Relaxed crystal structures

Tl2GeS3 (P-1), relaxed in r2SCAN+rVV10:
{"group": "P-1", "cell": {"a": 6.699, "b": 6.655, "c": 8.385, "alpha": 90.83, "beta": 68.78, "gamma": 67.44}, "sites": [["Tl", "2i", 0.1131, 0.059, 0.1714], ["Tl", "2i", 0.2548, 0.3127, 0.6126], ["Ge", "2i", 0.4307, 0.4527, 0.1862], ["S", "2i", 0.2375, 0.5284, 0.0046], ["S", "2i", 0.2454, 0.7114, 0.4142], ["S", "2i", 0.4907, 0.8842, 0.7663]]}

Rb2SiS3 (C2/m), relaxed in r2SCAN+rVV10:
{"group": "C2/m", "cell": {"a": 13.145, "b": 6.821, "c": 9.48, "beta": 124.97}, "sites": [["Rb", "4i", 0.0809, 0, 0.3615], ["Rb", "4i", 0.303, 0, 0.1868], ["Si", "4i", 0.3844, 0, 0.8207], ["S", "4g", 0, 0.2627, 0], ["S", "4i", 0.2106, 0, 0.7773], ["S", "4i", 0.389, 0, 0.6059]]}
